Relaxed structures: NbAl17

A second Nb atom was put on Al sites at different distances from the first, in Nb-doped Al. All runs used one cell of 18 atoms, in which the atoms and the lattice relaxed.

NbAl17 (R3m), relaxed in r2SCAN (VASP):
{"group": "R3m", "cell": {"a": 8.42, "c": 14.052}, "sites": [["Al", "3a", 0, 0, 0.3603], ["Al", "3a", 0, 0, 0.6938], ["Al", "9b", 0.1095, 0.2191, 0.526], ["Al", "9b", 0.1103, 0.2206, 0.1925], ["Al", "9b", 0.1108, 0.2216, 0.8645], ["Al", "18c", 0.0001, 0.3356, 0.3617], ["Nb", "3a", 0, 0, 0.0266]]}

NbAl17 (R3m), relaxed in PBEsol (VASP):
{"group": "R3m", "cell": {"a": 8.454, "c": 14.151}, "sites": [["Al", "3a", 0, 0, 0.3595], ["Al", "3a", 0, 0, 0.6941], ["Al", "9b", 0.1093, 0.2185, 0.5253], ["Al", "9b", 0.11, 0.2201, 0.1919], ["Al", "9b", 0.1103, 0.2206, 0.8657], ["Al", "18c", 0.0032, 0.3334, 0.6951], ["Nb", "3a", 0, 0, 0.0271]]}

NbAl8 (C2/m), close pair, relaxed in r2SCAN (VASP):
{"group": "C2/m", "cell": {"a": 10.557, "b": 8.526, "c": 6.728, "beta": 106.86}, "sites": [["Al", "4i", 0.1353, 0.5, 0.5326], ["Al", "4i", 0.1898, 0.5, 0.135], ["Al", "8j", 0.0317, 0.3333, 0.8055], ["Al", "8j", 0.143, 0.1727, 0.5253], ["Al", "8j", 0.1779, 0.1603, 0.1344], ["Nb", "4i", 0.036, 0, 0.7764]]}

NbAl8 (C2/m), close pair, relaxed in PBEsol (VASP):
{"group": "C2/m", "cell": {"a": 10.606, "b": 8.549, "c": 6.752, "beta": 106.99}, "sites": [["Al", "4i", 0.1352, 0.5, 0.5324], ["Al", "4i", 0.1904, 0.5, 0.1344], ["Al", "8j", 0.0329, 0.3329, 0.8051], ["Al", "8j", 0.1433, 0.172, 0.5258], ["Al", "8j", 0.1746, 0.159, 0.1335], ["Nb", "4i", 0.0365, 0, 0.775]]}

NbAl8 (C2/m), middle pair, relaxed in r2SCAN (VASP):
{"group": "C2/m", "cell": {"a": 10.311, "b": 8.487, "c": 6.925, "beta": 107.7}, "sites": [["Al", "4i", 0.0286, 0, 0.8061], ["Al", "4i", 0.1393, 0.5, 0.5212], ["Al", "8j", 0.0234, 0.33, 0.8048], ["Al", "8j", 0.1394, 0.1634, 0.5404], ["Al", "8j", 0.2009, 0.165, 0.1348], ["Nb", "4i", 0.1835, 0.5, 0.134]]}

NbAl8 (C2/m), middle pair, relaxed in PBEsol (VASP):
{"group": "C2/m", "cell": {"a": 10.305, "b": 8.499, "c": 7.005, "beta": 108.02}, "sites": [["Al", "4i", 0.0277, 0, 0.8054], ["Al", "4i", 0.1396, 0.5, 0.5189], ["Al", "8j", 0.0216, 0.3306, 0.8059], ["Al", "8j", 0.1398, 0.1636, 0.5447], ["Al", "8j", 0.2017, 0.1647, 0.1341], ["Nb", "4i", 0.184, 0.5, 0.1323]]}

NbAl8 (R3m), far pair, relaxed in r2SCAN (VASP):
{"group": "R3m", "cell": {"a": 8.418, "c": 14.123}, "sites": [["Al", "3a", 0, 0, 0.6936], ["Al", "9b", 0.1097, 0.2194, 0.195], ["Al", "9b", 0.1102, 0.2204, 0.522], ["Al", "9b", 0.1106, 0.2211, 0.8663], ["Al", "18c", 0.0015, 0.339, 0.695], ["Nb", "3a", 0, 0, 0.0289], ["Nb", "3a", 0, 0, 0.3577]]}

NbAl8 (R3m), far pair, relaxed in PBEsol (VASP):
{"group": "R3m", "cell": {"a": 8.436, "c": 14.2}, "sites": [["Al", "3a", 0, 0, 0.6931], ["Al", "9b", 0.1091, 0.2182, 0.1953], ["Al", "9b", 0.1098, 0.2196, 0.5209], ["Al", "9b", 0.1099, 0.2198, 0.8671], ["Al", "18c", 0.0022, 0.3398, 0.6951], ["Nb", "3a", 0, 0, 0.0294], ["Nb", "3a", 0, 0, 0.3572]]}
